Relaxed structures from a DFT study of the gas-phase ligand exchange Al(CH3CH(CH3)O)(CH3)2 + Zn(C2H5)2 → Al(C2H5)(CH3)2 + Zn(CH3CH(CH3)O)(C2H5)

They can include metastable forms and fragments. Learned potentials proposed many of the starting structures.

A free molecule (5 C, 12 H, 1 O and 1 Zn atoms, singlet), relaxed in ωB97X-D3(BJ):
19
pbc="F F F"
Zn 0.371 1.249 -0.199
C 0.606 1.68 -2.072
H -0.24 2.314 -2.389
H 1.505 2.313 -2.169
C 0.722 0.456 -2.994
H 0.855 0.749 -4.049
H -0.176 -0.182 -2.947
H 1.582 -0.181 -2.726
C 0.608 -1.446 1.632
H 0.535 -1.582 0.536
H 0.303 -2.393 2.106
H 1.662 -1.252 1.885
C -0.269 -0.277 2.079
H -0.195 -0.197 3.181
C -1.737 -0.507 1.719
H -2.138 -1.415 2.199
H -2.345 0.354 2.033
H -1.848 -0.628 0.625
O 0.198 0.944 1.55

The products' complex (1 Al, 9 C, 23 H, 1 O and 1 Zn atoms, singlet), relaxed in ωB97X-D3(BJ):
35
pbc="F F F"
Al 0.958 0.595 1.186
C 2.107 0.13 2.701
H 2.629 -0.83 2.54
H 2.883 0.894 2.884
H 1.534 0.03 3.639
C 2.2 0.562 -0.552
H 2.931 -0.259 -0.655
H 2.15 1.089 -1.522
H 2.713 1.305 0.091
C -2.071 -2.181 0.377
H -2.085 -1.971 -0.704
H -1.463 -3.084 0.547
H -3.104 -2.389 0.697
C -1.491 -1.004 1.149
H -2.111 -0.108 0.958
C -1.441 -1.25 2.651
H -1.04 -0.371 3.18
H -2.448 -1.453 3.047
H -0.793 -2.112 2.875
O -0.169 -0.745 0.673
Zn 0.41 -0.481 -1.186
C -0.08 2.268 1.078
H 0.558 3.146 1.285
H -0.85 2.28 1.873
C -0.756 2.435 -0.293
H -0.014 2.505 -1.108
H -1.415 1.579 -0.536
H -1.388 3.336 -0.369
C -0.146 -0.959 -3.003
H -1.233 -0.784 -3.094
H -0.011 -2.047 -3.142
C 0.606 -0.189 -4.098
H 0.464 0.901 -4.001
H 0.273 -0.466 -5.114
H 1.693 -0.372 -4.055

The reactants' complex (1 Al, 9 C, 23 H, 1 O and 1 Zn atoms, singlet), relaxed in ωB97X-D3(BJ):
35
pbc="F F F"
Al 1.091 0.666 1.028
C 2.493 1.14 -0.238
H 2.125 1.328 -1.261
H 3.051 2.037 0.079
H 3.221 0.313 -0.315
C 1.19 0.812 2.966
H 0.217 0.64 3.455
H 1.897 0.072 3.381
H 1.549 1.806 3.28
C -2.269 -1.326 -0.009
H -2.651 -0.378 -0.422
H -1.902 -1.948 -0.841
H -3.113 -1.846 0.471
C -1.148 -1.069 0.99
H -1.538 -0.41 1.791
C -0.631 -2.353 1.628
H 0.172 -2.131 2.349
H -1.436 -2.881 2.164
H -0.226 -3.022 0.853
O -0.075 -0.406 0.325
Zn -0.429 0.612 -1.68
C 0.026 -0.773 -3.004
H 0.471 -0.295 -3.896
H -0.91 -1.238 -3.368
C 0.97 -1.862 -2.475
H 1.931 -1.438 -2.136
H 0.54 -2.385 -1.604
H 1.207 -2.63 -3.234
C -1.008 2.366 -0.933
H -2.112 2.403 -1
H -0.654 3.179 -1.59
C -0.601 2.677 0.51
H -0.973 1.92 1.227
H -0.978 3.64 0.897
H 0.502 2.778 0.615
